Relaxed structures: amorphous As46Te49Se5

A learned potential made each cell by melting and quenching, and DFT then relaxed it at 0 K.

A cell of the glass, with its volume free (46 As, 5 Se and 49 Te atoms), relaxed in r2SCAN+rVV10:
100
Lattice="14.7471 0 0 0 14.7471 0 0 0 14.7471" pbc="T T T"
Te 12.227 9.086 0.122
Se 3.07 14.037 0.183
Te 2.573 3.529 0.327
As 9.818 10.12 0.386
As 13.298 11.398 0.822
Te 5.68 2.346 0.854
As 2.52 11.75 0.864
Te 7.781 13.327 1.037
Te 0.084 0.178 1.115
As 13.611 3.28 1.202
Te 11.91 5.293 1.293
Te 0.347 6.908 1.675
Te 3.138 6.765 1.819
Te 10.412 13.194 2.207
As 1.865 1.89 2.264
Te 8.95 2.228 2.526
Te 9.409 7.065 2.658
As 9.561 9.747 2.856
Te 6.966 10.18 2.899
As 1.157 12.345 2.865
As 3.645 9.148 2.971
As 5.104 13.702 2.986
As 5.035 1.437 3.219
As 0.281 3.531 3.212
Te 6.393 5.898 3.257
Te 10.851 0.729 3.793
Te 1.264 9.838 3.778
Te 4.046 4.894 4.424
Te 2.813 13.671 4.387
As 7.182 1.646 4.477
Te 12.59 5.439 4.483
As 14.13 1.729 4.633
As 6.768 8.082 4.701
As 12.276 11.564 4.71
Te 12.69 8.918 4.823
Te 6.949 13.832 4.916
As 10.064 6.103 5.052
As 4.395 8.4 5.239
As 10.37 8.418 5.914
As 4.776 10.812 5.883
As 12.702 3.279 6.055
Se 14.066 12.461 6.084
Te 1.463 2.074 6.24
Te 1.026 6.103 6.287
Te 5.572 3.612 6.457
Te 10.53 11.83 6.733
Se 6.971 10.567 6.953
Te 9.527 1.05 7.064
As 0.018 3.938 7.417
Te 7.463 6.208 7.43
As 13.969 7.492 7.669
Te 3.156 10.22 7.85
Te 12.106 0.699 8
As 12.614 12.77 8.014
As 11.038 8.008 8.276
Te 2.057 12.696 8.256
Te 3.559 6.721 8.528
Te 11.339 5.417 8.649
As 5.794 13.635 8.592
As 4.389 4.216 8.758
Te 8.584 8.186 9.129
Te 8.146 2.124 9.233
Te 14.68 9.556 9.223
As 6.604 11.352 9.236
As 3.043 1.142 9.52
As 8.96 12.196 9.634
As 0.638 0.475 9.721
As 13.688 6.034 9.674
As 6.495 5.066 9.828
As 3.771 13.566 10.067
As 5.512 7.341 10.21
As 14.315 2.65 10.413
As 6.701 0.29 10.451
As 13.179 8.153 10.925
As 2.273 8.432 10.953
Te 1.692 4.001 11.097
Te 10.119 10.423 11.208
Te 12.478 12.002 11.475
Se 8.282 13.567 11.498
As 3.234 2.009 11.829
Te 0.554 13.683 11.851
Te 5.501 3.309 12.07
Te 3.249 10.775 12.061
As 10.328 3.985 12.156
Te 4.102 6.928 12.44
Te 0.439 7.557 12.537
Te 8.083 6.743 12.707
As 13.623 2.556 12.782
Te 6.898 9.989 12.837
Te 11.192 1.601 12.933
Te 11.966 5.796 13.214
As 0.697 1.034 13.432
Te 5.27 13.414 13.633
As 4.547 9.28 13.74
Te 8.476 4.297 13.947
Te 11.911 13.059 13.979
As 7.037 0.574 14.201
Se 0.595 11.046 14.271
As 0.299 4.837 14.689
As 7.943 8.455 14.692

A cell of the glass, with its volume free (46 As, 5 Se and 49 Te atoms), relaxed in r2SCAN+rVV10:
100
Lattice="14.5237 0 0 0 14.5237 0 0 0 14.5237" pbc="T T T"
Te 0.574 10.491 -0.001
As 6.3 10.301 0.148
Te 11.041 5.955 0.304
As 9.29 2.368 0.413
Te 8.59 8.934 0.444
Se 11.698 2.242 0.463
Te 5.166 3.304 0.538
Te 4.553 8.138 0.609
Te 3.731 12.526 0.681
Te 0.439 4.021 1.17
As 13.661 12.308 1.307
Te 6.212 1.132 2.082
As 11.719 4.09 2.059
As 1.828 0.774 2.299
Te 5.439 11.244 2.499
Te 8.142 12.77 2.598
As 9.375 3.414 2.657
Se 11.512 9.589 2.732
As 14.228 1.951 2.795
Te 7.502 5.547 2.845
Te 1.741 8.762 3.018
As 9.109 9.124 3.041
As 0.942 13.051 2.973
Te 10.865 13.663 2.998
Te 3.913 4.029 3.206
As 1.45 4.974 3.398
As 9.75 6.731 3.43
Te 6.005 8.018 3.389
As 13.716 6.765 4.202
As 14.387 10.291 4.198
As 2.858 1.616 4.48
Te 9.88 1.605 4.692
As 0.732 3.016 4.817
Te 13.863 14.112 4.832
As 12.487 8.844 4.85
Te 3.234 12.071 4.97
As 10.398 12.134 5.202
Te 12.242 4.849 5.35
As 2.569 8.375 5.492
Te 4.796 5.697 5.648
Te 6.517 2.604 5.657
Te 9.528 6.817 6.043
Te 7.45 8.729 6.016
Te 6.468 14.201 5.992
As 0.781 6.729 6.176
As 12.611 11.662 6.225
As 1.088 10.193 6.401
Te 1.817 14.297 6.53
Te 5.345 11.4 6.661
As 10.307 14.081 6.781
Te 9.12 3.05 7.134
As 3.282 4.095 7.104
Se 14.29 8.42 7.559
Te 10.982 10.093 7.807
As 5.298 2.833 7.949
As 13.167 4.598 7.858
Te 5.746 7.361 7.937
As 12.484 13.49 7.929
Te 4.656 0.229 8.041
Se 0.741 1.868 8.191
As 8.971 12.908 8.516
Te 11.583 2.639 8.566
Te 3.012 6.066 8.835
Se 11.831 6.399 8.9
Te 2.984 11.002 9.16
As 11.114 12.093 9.497
Te 7.805 5.701 9.817
As 13.967 0.813 9.905
As 9.296 7.908 9.892
Te 0.408 11.491 10.204
Te 8.59 0.38 10.295
Te 1.132 4.55 10.431
As 1.346 13.879 10.668
Te 3.483 1.693 11.051
As 5.524 8.554 11.146
As 5.137 3.776 11.166
As 11.918 5.644 11.173
As 14.496 6.803 11.241
Te 7.865 9.741 11.165
Te 6.519 13.02 11.336
Te 9.721 4.003 11.409
Te 4.312 10.882 11.715
Te 1.938 8.453 11.845
Te 14.053 2.499 12.03
Te 10.837 0.485 12.063
As 10.505 7.484 12.057
As 12.313 9.247 12.148
As 12.536 12.938 12.27
Te 6.815 2.556 12.778
Te 3.892 5.413 12.818
As 1.899 1.849 13.139
As 1.472 13.922 13.131
As 5.933 7.035 13.189
Te 11.033 11.147 13.499
As 0.657 6.952 13.604
As 8.882 4.669 13.886
Te 7.674 12.942 14.146
As 13.723 14.15 14.147
As 13.349 8.512 14.345
As 5.49 14.412 14.402

A cell of the glass, with its volume free (46 As, 5 Se and 49 Te atoms), relaxed in r2SCAN+rVV10:
100
Lattice="14.5625 0 0 0 14.5625 0 0 0 14.5625" pbc="T T T"
As 5.237 11.537 0.037
Te 10.415 3.203 0.106
Te 9.43 9.37 0.182
As 2.169 2.623 0.265
As 12.98 0.62 0.364
As 12.881 6.945 0.462
As 2.84 11.474 0.731
As 14.399 13.115 0.657
As 4.932 1.226 1.123
Te 8.198 6.896 1.075
As 12.654 11.442 1.105
Te 6.56 13.637 1.06
As 10.663 12.931 1.189
Te 1.343 4.577 1.89
Te 5.149 8.116 1.956
Te 8.818 11.285 2.148
As 7.208 4.184 2.15
As 2.997 13.324 2.402
As 9.37 3.021 2.547
Te 11.898 5.361 2.46
Te 2.827 9.511 2.576
Se 8.239 0.917 2.902
Te 0.436 1.404 2.854
As 0.563 13.347 3.054
As 6.074 2.12 3.189
Te 12.238 9.218 3.323
As 8.783 7.373 3.621
Te 3.352 3.916 3.772
Te 11.593 0.499 3.958
Te 6.782 9.022 4.101
Se 0.3 6.947 4.251
Te 4.093 11.949 4.348
As 2.47 1.517 4.499
As 12.441 6.878 4.558
Te 12.211 12.417 4.583
Te 7.554 5.248 4.774
As 10.443 10.29 4.933
Te 5.3 14.411 5.138
As 13.999 3.519 5.398
Te 7.821 13.268 5.572
Te 9.767 3.723 5.891
Se 0.521 10.314 5.872
Te 3.336 7.783 6.143
As 12.303 1.833 6.16
As 0.687 7.928 6.405
As 1.218 2.214 6.518
As 14.218 0.268 6.707
Te 6.368 2.622 6.791
Te 11.388 9.084 7.055
Te 7.048 11.232 7.257
Te 8.912 7.596 7.438
Te 2.576 13.164 7.418
Te 10.486 13.627 7.468
Te 13.724 5.025 7.591
As 4.135 2.122 7.983
As 1.476 10.823 7.987
As 3.669 9.444 8.083
As 9.775 4.53 8.437
Te 6.314 6.17 8.415
Te 3.36 4.564 8.699
As 13.963 0.425 9.167
As 7.447 3.937 9.202
Se 10.858 2.441 9.285
Te 12.46 12.775 9.271
Te 8.681 0.038 9.361
As 6.829 12.648 9.465
Te 0.739 3.869 9.573
Te 13.545 8.941 9.775
As 1.436 13.664 9.758
Te 2.892 7.853 10.144
As 9.058 8.041 10.091
As 6.804 9.071 10.225
Te 5.093 1.138 10.268
Te 10.087 10.451 10.343
Te 4.248 11.475 10.632
As 2.585 1.011 10.93
Te 12.528 6.464 10.855
As 7.738 11.155 11.227
Te 11.936 3.443 11.33
As 0.845 9.988 11.299
As 5.635 5.926 11.639
Te 8.09 4.998 11.772
Te 14.103 12.24 12.045
As 3.883 9.254 12.189
As 6.149 8.229 12.456
As 1.216 5.678 12.562
As 5.162 13.016 12.628
As 2.919 3.82 12.742
As 11.785 14.508 12.769
Te 10.973 6.917 13.116
Te 2.901 14.262 13.187
Te 9.389 1.085 13.255
Te 0.123 1.821 13.292
As 12.22 10.807 13.29
As 10.42 12.559 13.309
Te 0.267 8.994 13.69
As 4.729 5.054 13.882
Te 6.366 2.946 14.089
Se 13.97 4.935 14.134
Te 2.494 7.29 14.198

A cell of the glass, with its volume free (46 As, 5 Se and 49 Te atoms), relaxed in r2SCAN+rVV10:
100
Lattice="14.7173 0 0 0 14.7173 0 0 0 14.7173" pbc="T T T"
As 7.748 2.61 0.089
As 1.819 6.864 0.442
Te 0.394 0.104 0.473
As 3.904 3.729 0.592
As 4.332 12.021 0.61
Te 8.19 10.896 0.685
Te 10.837 13.074 1.109
Te 1.869 11.205 1.243
Te 12.881 11.222 1.451
Te 11.672 1.22 1.739
Te 13.147 3.901 1.66
Te 6.036 0.65 1.947
Te 14.644 7.421 2.247
Te 3.705 5.638 2.387
Te 9.177 6.183 2.744
As 4.892 13.141 2.729
Te 2.297 1.89 2.802
Te 6.861 11.469 3.144
Se 6.628 3.906 3.356
Te 11.099 3.965 3.492
Te 10.964 8.025 3.568
As 1.674 4.547 3.692
Te 8.068 0.231 3.952
Te 6.596 8.293 3.985
As 13.196 11.186 4.073
As 1.846 13.722 4.259
Te 1.529 7.336 4.498
Te 10.71 11.888 4.536
Te 13.915 13.664 4.578
As 8.309 2.687 4.794
Te 2.583 11.18 4.8
As 3.145 3.073 5.012
As 5.76 4.838 5.38
Te 12.194 1.953 5.701
As 4.674 8.775 5.686
As 7.484 6.596 5.805
Te 14.057 5.259 6.044
As 1.215 2.136 6.245
Te 4.996 11.495 6.193
Te 4.707 0.257 6.276
As 10.325 5.029 6.34
Te 10.873 7.603 6.551
As 2.138 14.563 6.578
Te 9.751 0.755 6.696
As 6.853 3.038 6.778
Te 10.715 11.179 7.212
As 12.264 3.924 7.439
As 5.908 7.558 7.486
Te 0.215 8.763 7.47
As 2.743 6.359 7.553
As 12.202 13.318 7.803
Te 7.65 13.491 7.972
As 3.799 4.173 8.126
Te 8.401 4.715 8.165
As 0.362 6.245 8.293
Te 14.532 12.124 8.252
Te 7.519 9.457 8.37
Se 1.861 2.765 8.511
Te 4.012 11.922 8.771
As 5.299 14.297 8.771
As 3.54 7.925 9.294
Te 9.815 7.766 9.373
As 13.582 9.944 9.374
Te 14.091 0.732 9.478
Se 12.2 6.546 10.026
Te 11.77 13.604 10.437
As 12.901 2.837 10.512
Se 4.349 4.317 10.476
As 5.279 6.606 10.578
Te 9.233 12.136 10.646
Te 10.514 1.658 10.744
Te 6.19 9.78 10.887
Te 1.58 7.631 11.099
As 0.569 10.035 11.194
Te 9.35 4.313 11.705
Te 2.446 1.945 12.05
As 11.635 9.139 11.99
As 11.749 5.476 12.063
As 7.837 0.303 12.156
As 8.331 8.748 12.237
As 1.099 4.204 12.268
Te 2.44 12.894 12.261
Te 5.965 13.195 12.345
As 0.202 0.7 12.6
Se 6.634 2.374 12.693
As 4.144 6.751 12.809
As 9.845 10.691 12.828
As 13.751 2.861 12.892
As 13.83 9.542 13.201
Te 14.181 6.976 13.641
Te 10.702 7.398 13.687
Te 4.736 9.218 13.698
As 10.955 1.497 13.834
As 4.068 14.095 13.951
As 0.534 12.448 14.086
As 9.943 3.744 14.215
Te 5.869 5.336 14.22
As 8.798 0.345 14.458
As 7.174 8.591 14.501
As 1.564 4.42 14.706

A cell of the glass, with its volume free (46 As, 5 Se and 49 Te atoms), relaxed in r2SCAN+rVV10:
100
Lattice="14.6537 0 0 0 14.6537 0 0 0 14.6537" pbc="T T T"
Se 2.607 14.631 0.007
Te 1.464 6.807 0.32
Te 7.318 7.111 0.331
Te 2.692 10.741 0.425
As 6.959 4.439 0.473
As 4.159 6.717 0.754
Te 6.273 1.465 1.124
Te 9.031 12.853 1.425
Te 13.012 12.895 1.521
As 3.639 1.426 1.615
As 10.303 5.286 1.599
Se 0.71 2.755 1.745
Te 12.9 5.845 1.908
Te 11.747 0.747 1.955
Te 5.673 10.487 2.02
As 6.463 13.092 2.018
Te 10.189 9.054 2.124
Se 9.928 3.2 2.559
Te 4.022 5.016 2.831
As 6.559 4.306 2.955
As 12.626 9.48 3.105
As 13.537 2.123 3.338
As 1.831 8.372 3.335
As 9.62 11.27 3.426
Te 7.903 6.599 3.685
As 12.066 11.851 3.729
As 3.628 14.645 3.669
As 5.787 0.966 4.343
Te 0.805 10.542 4.406
Te 0.01 0.099 4.547
As 6.632 13.324 4.491
Te 0.779 6.293 4.746
As 3.899 8.022 4.657
As 8.78 1.672 5.037
Te 2.147 1.732 5.116
As 8.974 13.836 5.139
As 4.282 10.417 5.248
Te 11.846 6.305 5.323
As 11.851 8.961 5.41
Te 11.193 2.432 5.651
As 9.292 5.671 5.8
Se 6.639 10.097 5.81
As 6.517 7.76 6.267
As 14.137 9.365 6.41
Te 4.27 4.812 6.497
As 2.647 6.915 6.556
Te 14.629 3.716 6.772
Te 5.527 1.299 6.981
As 8.845 7.715 7.133
As 7.931 2.395 7.241
As 7.928 13.471 7.379
As 3.317 10.501 7.528
Te 13.381 11.638 7.472
Te 2.72 13.064 7.508
Te 11.51 0.903 7.948
Te 9.393 11.431 8.151
As 3.15 3.224 8.284
Te 13.898 7.136 8.425
As 8.973 0.627 8.684
Te 5.246 7.885 8.729
As 1.193 4.551 8.943
As 5.386 10.527 8.918
As 0.867 11.908 8.99
Te 10.081 4.713 9.213
As 8.117 6.606 9.241
Te 11.291 8.97 9.73
Te 12.561 5.267 10.224
Se 0.588 8.389 10.2
As 10.324 12.855 10.158
Te 14.362 13.886 10.267
Te 4.712 2.877 10.406
Te 6.36 13.588 10.358
Te 2.035 0.756 10.494
As 0.393 2.83 10.601
Te 8.685 8.713 10.755
Te 2.573 6.83 10.916
As 11.974 11.156 11.026
Te 3.828 10.286 11.076
Te 11.446 2.044 11.577
As 8.344 12.552 11.66
Te 5.426 5.179 11.82
As 3.208 12.712 11.927
Te 8.503 2.026 11.979
As 12.608 7.365 12.466
As 1.648 3.442 12.663
As 0.874 5.797 12.67
Te 5.99 0.571 12.921
Te 1.002 11.558 12.892
Te 11.628 14.324 12.916
Te 5.677 8.476 12.982
Te 10.067 6.995 13.192
As 8.749 14.466 13.269
Te 10.955 10.679 13.406
As 10.599 4.482 13.869
As 12.951 5.255 13.998
Te 14.291 2.378 14.114
Te 13.277 9.401 14.203
Te 7.023 10.582 14.214
As 4.588 4.522 14.341
As 4.158 12.802 14.259

A cell of the glass, with its volume free (46 As, 5 Se and 49 Te atoms), relaxed in r2SCAN+rVV10:
100
Lattice="14.568 0 0 0 14.568 0 0 0 14.568" pbc="T T T"
Te 2.453 13.273 0.254
As 6.56 13.373 0.493
Te 9.715 9.332 0.568
Te 12.353 2.588 0.667
Te 11.916 13.506 0.748
Te 6.405 3.765 0.899
Te 13.201 5.207 1.011
As 6.232 10.929 1.019
As 14.553 11.092 1.016
As 5.161 6.128 1.368
Te 9.345 5.519 1.727
As 12.354 10.126 1.82
As 1.729 3.152 1.923
Te 8.975 0.428 2.023
As 14.024 14.273 2.106
Te 3.3 8.756 2.397
As 1.567 5.606 2.471
As 8.242 10.554 2.47
Te 5.145 14.463 2.554
Te 4.36 11.42 2.824
As 7.976 3.749 3.034
As 13.068 1.804 3.076
As 11.575 12.035 3.172
Te 11.63 5.888 3.282
As 3.922 5.493 3.41
As 0.722 10.888 3.393
As 3.676 3.037 3.475
Te 7.409 8.215 3.451
Te 13.637 8.786 3.689
As 7.246 0.416 4.05
Te 10.748 1.08 4.15
As 13.737 12.764 4.115
As 0.398 4.706 4.51
Te 6.618 5.073 4.938
As 7.482 12.607 4.862
Te 1.146 0.769 5.024
As 10.744 10.668 5.298
As 2.19 3.21 5.428
As 6.281 9.518 5.506
Te 9.76 7.698 5.723
Te 3.792 8.736 5.799
As 9.742 12.888 5.841
Te 3.678 13.875 6.025
As 3.43 6.148 6.296
Te 0.818 6.489 6.471
Te 8.773 4.421 6.585
As 12.712 10.776 6.817
Te 12.647 3.798 6.936
Te 1.962 11.851 6.983
Te 12.166 1.058 7.085
Te 6.044 12.584 7.092
Te 4.926 2.644 7.464
Te 7.564 8.262 7.467
As 0.207 1.063 7.617
Te 7.667 2.01 7.634
Te 11.621 6.967 7.794
As 4.897 5.873 8.337
As 12.087 12.746 8.262
Te 9.431 12.643 8.435
Te 0.92 9.092 8.575
As 12.618 9.163 8.801
As 14.404 3.911 8.993
Te 0.838 13.483 8.964
Se 4.769 8.21 9.07
Te 3.346 2.67 9.846
Te 9.86 2.768 9.833
Te 6.241 14.366 10.02
Se 7.174 5.092 10.245
As 3.351 5.282 10.172
Te 13.596 1.79 10.315
As 13.32 5.801 10.252
Te 10.289 10.162 10.328
As 8.78 6.84 10.436
Te 3.37 11.391 10.435
As 12.502 11.701 10.443
As 6.78 11.903 10.934
As 1.936 9.179 11.013
As 9.72 14.303 11.444
As 5.136 7.984 11.466
As 7.474 8.683 11.554
Te 11.631 4.365 11.655
As 5.295 5.538 11.814
Se 12.022 13.595 11.839
As 8.557 3.012 12.111
Te 6.342 1.595 12.178
Te 0.375 5.856 12.332
Te 11.616 8.332 12.264
Se 0.139 10.119 12.359
Te 1.19 2.553 12.456
As 4.952 11.301 12.521
As 9.928 6.339 12.594
Te 1.03 14.214 12.651
Te 8.553 12.321 12.834
Se 9.969 1.314 13.242
As 4.657 13.581 13.417
Te 7.509 7.88 14.031
Te 3.18 6.244 14.102
Te 3.27 2.803 14.403
As 2.965 8.945 14.364
As 0.494 8.896 14.454
